Relaxed surfaces of As2TeSe2 (R3m)

Miller indices refer to the conventional cell with roughly a = 3.9 Å, c = 28.8 Å. A slab's termination, or an adsorbate's site, needn't be the most stable one. Unless it was free, the lattice is the bulk crystal's, which may come from another functional.

A (0001) slab (4 As, 4 Se and 2 Te atoms), relaxed in r2SCAN+D4 with the first 4 atoms held:
10
Lattice="3.8655 0 0 -1.9327 3.3476 0 0 0 30.3529" pbc="T T F"
As 0 0 11.963
Te 1.933 1.116 13.613
Se 0 2.232 16.74
As 0 0 18.151
Se 0 0 7.149
As 1.933 1.116 8.549
Se 0 2.232 10.256
Se 1.933 1.116 19.848
As 0 2.232 21.561
Te 0 0 23.216

A (11-20) slab (12 As, 12 Se and 6 Te atoms), relaxed in r2SCAN+D4 with the first 10 atoms held:
30
Lattice="6.6952 0 0 2.2317 9.61 0 0 0 23.9237" pbc="T T F"
Te 4.463 1.645 10.995
Se 2.232 4.772 10.995
As 6.695 6.184 10.995
Se 4.463 7.866 10.995
As 2.232 9.606 10.995
Te 1.116 1.645 12.928
Se 5.579 4.772 12.928
As 3.348 6.184 12.928
Se 7.811 7.866 12.928
As 5.579 9.606 12.928
Te 4.263 1.409 6.846
As 8.662 9.518 7.034
Se 4.578 7.808 7.059
Se 2.511 4.703 7.157
As 7.205 5.969 7.181
As 3.717 6.255 8.748
Se 7.95 7.833 8.685
As 5.402 9.493 8.735
Te 0.966 1.474 8.814
Se 5.855 4.782 8.891
Se 2.508 4.782 15.033
Te 4.313 1.474 15.109
As 7.064 6.255 15.175
Se 4.602 7.833 15.238
As 8.75 9.493 15.189
As 3.858 5.969 16.743
Se 5.859 4.703 16.766
Se 7.926 7.808 16.864
As 5.315 9.518 16.889
Te 0.916 1.409 17.077

A (0 1 -1 11) slab (12 As, 12 Se and 6 Te atoms), relaxed in r2SCAN+D4 with the first 12 atoms held:
30
Lattice="3.8655 0 0 1.9327 15.589 0 0 0 26.9313" pbc="T T F"
Se 3.865 9.519 11.257
Te 3.865 4.076 11.547
As 1.933 11.267 11.681
Se 3.865 13.183 12.317
As 1.933 15.134 12.999
Se 1.933 6.883 13.321
Te 1.933 1.44 13.61
As 3.865 8.631 13.744
Se 1.933 10.547 14.381
As 3.865 12.498 15.063
Se 3.865 4.247 15.385
Te 1.933 14.394 15.674
Se 3.865 14.583 7.172
As 3.865 0.908 7.79
Se 1.933 2.729 8.194
As 3.865 5.164 9.08
Se 1.933 11.959 9.146
Te 1.933 6.942 9.417
As 3.865 13.711 9.404
Se 3.865 0.194 10.117
As 1.933 2.222 10.769
As 1.933 5.945 16.022
Se 3.865 7.898 16.686
Se 1.933 1.583 17.278
As 1.933 10.038 17.339
As 3.865 3.143 17.606
Te 3.865 11.91 17.816
Se 1.933 5.271 18.496
As 3.865 7.135 18.997
Te 1.933 9.097 19.827

A (01-18) slab (12 As, 12 Se and 6 Te atoms), relaxed in r2SCAN+D4 with the first 10 atoms held:
30
Lattice="3.8655 0 0 0 13.1165 0 0 0 27.6653" pbc="T T F"
Se 0 13.022 12.035
As 1.933 1.699 12.178
Se 0 3.69 12.506
As 1.933 5.725 12.872
Te 0 7.693 13.177
Se 1.933 10.743 14.488
As 0 12.537 14.631
Se 1.933 1.412 14.958
As 0 3.446 15.325
Te 1.933 5.414 15.63
Se 0 4.11 7.179
As 1.933 6.028 7.429
Se 0 7.975 7.536
As 1.933 10.574 7.851
Te 0 12.389 7.965
Se 1.933 1.936 9.569
As 0 3.704 9.585
Se 1.933 5.8 9.834
As 0 7.967 10.054
Te 1.933 9.912 10.44
Se 0 8.382 17.021
As 1.933 10.166 17.379
Se 0 12.201 17.67
As 1.933 1.324 17.899
Te 0 3.239 18.122
Se 1.933 6.055 19.275
As 0 7.66 19.368
Se 1.933 9.912 19.883
As 0 11.89 20.072
Te 1.933 0.822 20.532
